Relaxed structures: Immm K2PtS2(011) on P4mm BaTiO3(100)

3 cells of K2PtS2(011) on 4 of BaTiO3(100), with [3-11] along [010]; the film is strained by +4.7% and −3.0% in the plane and −0.3% along its normal. The learned potential PET-MAD placed the film on the substrate, for up to three pairs of terminations. DFT then relaxed up to 6 Å on each side of the interface, with the rest of the substrate held and the rest of the film rigid, and the same atoms of each slab alone.

The strained slab of Immm K2PtS2(011) alone (24 K, 12 Pt and 24 S atoms), relaxed in r2SCAN+rVV10:
60
Lattice="7.9523 0 0 0 8.0758 0 0 0 33.6" pbc="T T F"
K 2.192 2.013 6.815
K 4.843 4.705 6.817
K 7.494 7.397 6.817
S 5.27 1.605 7.179
S 7.921 4.297 7.179
S 2.619 6.989 7.18
Pt 7.192 2.359 8.411
Pt 1.891 5.051 8.411
Pt 4.542 7.744 8.411
S 6.488 0.4 9.624
S 1.186 3.092 9.624
S 3.837 5.784 9.624
K 4.303 2.623 10.169
K 6.955 5.315 10.169
K 1.655 8.007 10.17
K 7.643 1.926 12.264
K 2.341 4.618 12.264
K 4.992 7.31 12.264
S 2.799 1.453 12.8
S 5.45 4.145 12.8
S 0.148 6.837 12.8
Pt 4.755 2.172 14
Pt 7.405 4.864 14
Pt 2.104 7.556 14
S 4.059 0.201 15.2
S 6.709 2.893 15.2
S 1.408 5.585 15.2
K 1.864 2.421 15.738
K 4.514 5.113 15.738
K 7.165 7.805 15.738
K 5.244 1.67 17.87
K 7.895 4.362 17.87
K 2.593 7.053 17.87
S 0.4 1.197 18.406
S 3.051 3.889 18.406
S 5.702 6.581 18.406
Pt 2.356 1.916 19.606
Pt 5.007 4.608 19.606
Pt 7.658 7.3 19.606
S 4.311 2.636 20.806
S 6.962 5.328 20.806
S 1.66 8.02 20.806
K 7.418 2.165 21.344
K 2.116 4.857 21.344
K 4.767 7.549 21.344
K 2.802 1.463 23.428
K 5.452 4.155 23.428
K 0.151 6.847 23.428
S 5.912 0.999 23.976
S 0.61 3.691 23.976
S 3.261 6.383 23.976
Pt 7.861 1.729 25.181
Pt 2.56 4.421 25.181
Pt 5.21 7.113 25.181
S 1.827 2.492 26.408
S 4.478 5.184 26.408
S 7.129 7.875 26.408
K 4.904 2.087 26.816
K 7.554 4.779 26.816
K 2.253 7.471 26.816

The interface (20 Ba, 24 K, 60 O, 12 Pt, 24 S and 20 Ti atoms), relaxed in r2SCAN+rVV10:
160
Lattice="7.9523 0 0 0 8.0758 0 0 0 53.76" pbc="T T F"
O 0.096 1.929 6.567
O 4.073 1.929 6.567
O 2.035 3.887 6.589
O 6.011 3.887 6.589
O 0.096 5.967 6.567
O 4.073 5.967 6.567
O 2.035 7.925 6.589
O 6.011 7.925 6.589
Ti 1.912 2.096 6.7
Ti 5.888 2.096 6.7
Ti 1.912 6.134 6.7
Ti 5.888 6.134 6.7
Ba 3.957 0.009 8.5
Ba 7.934 0.009 8.5
Ba 3.957 4.047 8.5
Ba 7.934 4.047 8.5
O 2.011 1.966 8.58
O 5.987 1.966 8.58
O 2.011 6.004 8.58
O 5.987 6.004 8.58
O 0.048 1.962 10.567
O 4.024 1.962 10.567
Ti 1.919 2.101 10.585
Ti 5.895 2.101 10.585
O 2.007 3.935 10.57
O 5.984 3.935 10.57
O 0.048 6 10.567
O 4.024 6 10.567
Ti 1.919 6.139 10.585
Ti 5.895 6.139 10.585
O 2.007 7.973 10.57
O 5.984 7.973 10.57
Ba 0 0.013 12.553
Ba 3.976 0.013 12.553
O 1.988 1.974 12.553
O 5.964 1.974 12.553
Ba 0 4.051 12.553
Ba 3.976 4.051 12.553
O 1.988 6.012 12.553
O 5.964 6.012 12.553
O 0 1.974 14.541
O 3.976 1.974 14.541
Ti 1.988 2.087 14.541
Ti 5.964 2.087 14.541
O 1.988 3.953 14.541
O 5.964 3.953 14.541
O 0 6.012 14.541
O 3.976 6.012 14.541
Ti 1.988 6.125 14.541
Ti 5.964 6.125 14.541
O 1.988 7.991 14.541
O 5.964 7.991 14.541
Ba 0 0.013 16.529
Ba 3.976 0.013 16.529
O 1.988 1.974 16.529
O 5.964 1.974 16.529
Ba 0 4.051 16.529
Ba 3.976 4.051 16.529
O 1.988 6.012 16.529
O 5.964 6.012 16.529
O 0 1.974 18.517
O 3.976 1.974 18.517
Ti 1.988 2.087 18.517
Ti 5.964 2.087 18.517
O 1.988 3.953 18.517
O 5.964 3.953 18.517
O 0 6.012 18.517
O 3.976 6.012 18.517
Ti 1.988 6.125 18.517
Ti 5.964 6.125 18.517
O 1.988 7.991 18.517
O 5.964 7.991 18.517
Ba 3.984 0.003 20.475
Ba 7.947 0.018 20.481
O 1.988 1.975 20.497
O 5.976 1.972 20.497
Ba 0.01 4.038 20.474
Ba 3.966 4.054 20.482
O 1.991 6.006 20.496
O 5.95 6.018 20.489
Ti 2.004 2.039 22.547
O 3.994 1.975 22.483
Ti 5.927 2.098 22.531
O 5.958 3.985 22.473
O 7.945 6.02 22.461
Ti 1.973 6.137 22.534
Ti 6.008 6.075 22.527
O 1.987 8.012 22.49
O 5.972 8.01 22.55
O 0.011 1.985 22.555
O 1.996 3.954 22.557
O 3.955 6.027 22.552
Ba 7.895 0.081 24.411
O 2.088 1.874 24.439
Ba 0.031 4.002 24.357
Ba 3.907 4.117 24.407
O 6.029 5.941 24.409
O 1.872 6.071 24.446
Ba 4.065 8.01 24.358
O 5.914 2.083 24.451
K 2.904 0.958 27.218
K 5.756 3.305 27.189
K 0.545 6.136 27.183
S 6.149 0.274 27.576
S 3.581 5.727 27.579
S 0.773 3.129 27.655
Pt 0.097 1.112 28.814
Pt 2.773 3.817 28.819
Pt 5.478 6.434 28.831
S 2.038 1.862 30.045
S 4.731 4.479 30.027
S 7.42 7.218 30.025
K 5.184 1.331 30.563
K 7.822 4.08 30.582
K 2.573 6.747 30.559
K 0.591 0.65 32.673
K 3.242 3.342 32.673
K 5.893 6.034 32.673
S 3.7 0.177 33.208
S 6.351 2.869 33.208
S 1.049 5.561 33.208
Pt 5.656 0.896 34.408
Pt 0.354 3.588 34.408
Pt 3.005 6.28 34.408
S 7.61 1.617 35.609
S 2.309 4.309 35.609
S 4.96 7.001 35.609
K 2.765 1.145 36.146
K 5.416 3.837 36.146
K 0.114 6.529 36.146
K 6.145 0.394 38.279
K 0.844 3.086 38.279
K 3.494 5.778 38.279
S 3.952 2.613 38.814
S 6.603 5.305 38.814
S 1.302 7.997 38.814
Pt 3.257 0.64 40.014
Pt 5.908 3.332 40.014
Pt 0.607 6.024 40.014
S 5.212 1.361 41.215
S 7.863 4.053 41.215
S 2.561 6.745 41.215
K 0.366 0.889 41.752
K 3.017 3.581 41.752
K 5.668 6.273 41.752
K 3.703 0.188 43.836
K 6.353 2.88 43.836
K 1.052 5.572 43.836
S 1.511 2.416 44.384
S 4.162 5.107 44.384
S 6.813 7.799 44.384
Pt 0.81 0.453 45.589
Pt 3.461 3.145 45.589
Pt 6.111 5.837 45.589
S 2.728 1.216 46.816
S 5.379 3.908 46.816
S 0.077 6.6 46.816
K 5.805 0.811 47.224
K 0.503 3.503 47.224
K 3.154 6.195 47.224
